Relaxed structures from a DFT study of O on C's site in C (Fd-3m)

They can include metastable forms, forms that only their symmetry keeps from distorting, and reference structures, such as a clean host or a free molecule. Many lattices were held, and may come from another functional. Learned potentials proposed many of the starting structures, and made any amorphous part.

A supercell with the defect (215 C and 1 O atoms, charge -2), relaxed in r2SCAN:
216
Lattice="0 0 10.6793 0 -10.6793 0 10.6793 0 0" pbc="T T T"
C 0.442 -10.226 0.449
C 3.994 -10.247 0.44
C 7.558 -10.235 0.444
C 2.225 -8.454 0.443
C 5.784 -8.461 0.444
C 9.345 -8.448 0.444
C 0.456 -6.662 0.441
C 4.007 -6.683 0.449
C 7.571 -6.674 0.444
C 5.793 -4.897 0.449
C 9.357 -4.883 0.44
C 7.564 -3.115 0.443
C 5.772 -1.346 0.441
C 9.336 -1.332 0.449
C 2.262 -4.897 0.464
C 4.007 -3.152 0.464
C 0.442 -3.076 0.463
C 2.186 -1.332 0.463
C 3.111 -9.346 1.337
C 6.671 -9.347 1.334
C 10.233 -9.339 1.335
C 1.339 -7.563 1.336
C 4.895 -7.57 1.334
C 8.457 -7.561 1.334
C 6.68 -5.785 1.334
C 10.242 -5.777 1.333
C 1.341 -3.998 1.332
C 8.456 -4.001 1.337
C 3.108 -2.231 1.332
C 6.673 -2.228 1.336
C 4.887 -0.452 1.333
C 8.449 -0.444 1.334
C 3.109 -5.811 1.363
C 4.921 -3.998 1.363
C 10.209 -2.23 1.363
C 1.34 -0.419 1.363
C 2.22 -10.216 2.243
C 5.781 -10.238 2.223
C 9.342 -10.232 2.223
C 4.005 -8.46 2.225
C 7.565 -8.454 2.224
C 0.445 -8.449 2.225
C 2.231 -6.694 2.243
C 5.787 -6.677 2.223
C 9.348 -6.671 2.223
C 0.452 -4.888 2.222
C 4.011 -4.901 2.235
C 7.57 -4.895 2.225
C 2.225 -3.115 2.221
C 5.804 -3.121 2.243
C 9.326 -3.11 2.243
C 0.439 -1.329 2.235
C 3.998 -1.342 2.222
C 7.559 -1.335 2.225
C 1.336 -9.333 3.124
C 4.893 -9.347 3.113
C 8.453 -9.343 3.114
C 3.113 -7.576 3.124
C 6.675 -7.565 3.114
C 10.235 -7.561 3.113
C 1.336 -5.788 3.114
C 4.899 -5.788 3.117
C 8.457 -5.783 3.113
C 3.117 -4.007 3.114
C 6.686 -4.003 3.124
C 10.231 -4.003 3.115
C 1.333 -2.223 3.115
C 4.898 -2.226 3.115
C 8.443 -2.226 3.124
C 3.113 -0.441 3.115
C 6.671 -0.446 3.113
C 10.23 -0.441 3.118
C 0.442 -10.227 4.004
C 4.004 -10.234 4.003
C 7.563 -10.234 4.004
C 2.225 -8.455 4.012
C 5.785 -8.456 4.004
C 9.344 -8.453 4.004
C 0.446 -6.675 4.003
C 4.008 -6.682 4.004
C 7.566 -6.675 4.004
C 2.227 -4.897 3.999
C 5.792 -4.898 4.004
C 9.345 -4.894 4.003
C 0.442 -3.113 3.999
C 4.008 -3.117 3.999
C 7.565 -3.115 4.012
C 2.223 -1.332 3.999
C 5.785 -1.335 4.003
C 9.338 -1.332 4.004
C 3.113 -9.342 4.894
C 6.674 -9.345 4.895
C 10.233 -9.341 4.897
C 1.336 -7.567 4.894
C 4.896 -7.567 4.897
C 8.455 -7.564 4.895
C 3.118 -5.792 4.886
C 6.678 -5.786 4.897
C 10.233 -5.786 4.89
C 1.334 -4.006 4.882
C 4.902 -4.008 4.886
C 8.452 -4.003 4.894
C 3.116 -2.223 4.882
C 6.677 -2.226 4.893
C 10.228 -2.221 4.886
C 1.331 -0.438 4.886
C 4.896 -0.444 4.89
C 8.451 -0.443 4.897
C 2.224 -10.226 5.774
C 5.783 -10.236 5.785
C 9.342 -10.232 5.786
C 0.445 -8.453 5.786
C 4.005 -8.457 5.786
C 7.565 -8.454 5.786
C 2.227 -6.684 5.774
C 5.787 -6.677 5.786
C 9.346 -6.673 5.785
C 0.443 -4.897 5.77
C 4.012 -4.902 5.768
C 7.567 -4.895 5.786
C 2.225 -3.115 5.76
C 5.794 -3.116 5.774
C 9.337 -3.113 5.775
C 0.438 -1.328 5.768
C 4.007 -1.333 5.77
C 7.563 -1.335 5.786
C 1.339 -5.799 6.649
C 3.125 -4.015 6.638
C 1.325 -2.215 6.639
C 4.909 -2.229 6.649
C 1.333 -9.343 6.676
C 4.894 -9.347 6.676
C 8.453 -9.343 6.677
C 3.116 -7.566 6.676
C 6.676 -7.566 6.677
C 10.235 -7.561 6.676
C 4.896 -5.786 6.675
C 8.458 -5.783 6.676
C 6.676 -4.006 6.676
C 10.221 -4 6.651
C 8.454 -2.223 6.676
C 3.11 -0.431 6.651
C 6.671 -0.445 6.676
C 10.232 -0.443 6.675
C 2.23 -4.918 7.513
C 0.425 -3.109 7.515
C 4.028 -3.119 7.513
C 2.219 -1.314 7.516
C 0.445 -10.237 7.569
C 3.998 -10.239 7.561
C 7.561 -10.236 7.566
C 2.225 -8.455 7.566
C 5.783 -8.458 7.566
C 9.346 -8.451 7.566
C 0.452 -6.67 7.56
C 4.005 -6.671 7.569
C 7.568 -6.673 7.566
C 5.782 -4.895 7.569
C 9.349 -4.888 7.561
C 7.565 -3.115 7.566
C 5.78 -1.342 7.56
C 9.348 -1.335 7.569
C 1.348 -3.992 8.314
C 3.102 -2.238 8.314
C 3.111 -9.349 8.456
C 6.669 -9.35 8.456
C 10.231 -9.341 8.458
C 1.338 -7.56 8.456
C 4.897 -7.568 8.458
C 8.46 -7.559 8.456
C 3.114 -5.774 8.456
C 6.678 -5.787 8.458
C 10.257 -5.761 8.452
C 4.884 -4.004 8.456
C 8.459 -4.001 8.456
C 6.67 -2.228 8.456
C 10.245 -2.224 8.457
C 1.334 -0.455 8.457
C 4.871 -0.468 8.452
C 8.451 -0.442 8.458
O 2.239 -3.128 8.897
C 2.221 -10.244 9.344
C 5.771 -10.248 9.345
C 9.328 -10.218 9.349
C 0.447 -8.451 9.345
C 4.002 -8.458 9.345
C 7.564 -8.454 9.348
C 2.229 -6.665 9.344
C 5.8 -6.69 9.35
C 9.358 -6.661 9.345
C 7.568 -4.892 9.345
C 0.492 -4.848 9.342
C 5.775 -3.118 9.344
C 9.354 -3.111 9.344
C 3.958 -1.381 9.342
C 7.561 -1.337 9.345
C 4.011 -4.901 9.386
C 0.44 -1.33 9.387
C 4.887 -9.353 10.235
C 1.333 -9.343 10.235
C 8.447 -9.337 10.233
C 3.116 -7.565 10.235
C 6.682 -7.572 10.233
C 10.241 -7.556 10.235
C 1.357 -5.761 10.235
C 4.914 -5.804 10.228
C 8.463 -5.777 10.235
C 6.675 -4.006 10.235
C 10.256 -3.982 10.235
C 4.871 -2.247 10.235
C 8.453 -2.223 10.235
C 3.092 -0.467 10.235
C 6.666 -0.452 10.235
C 10.214 -0.425 10.229
C 3.272 -4.163 10.416
C 1.178 -2.068 10.411
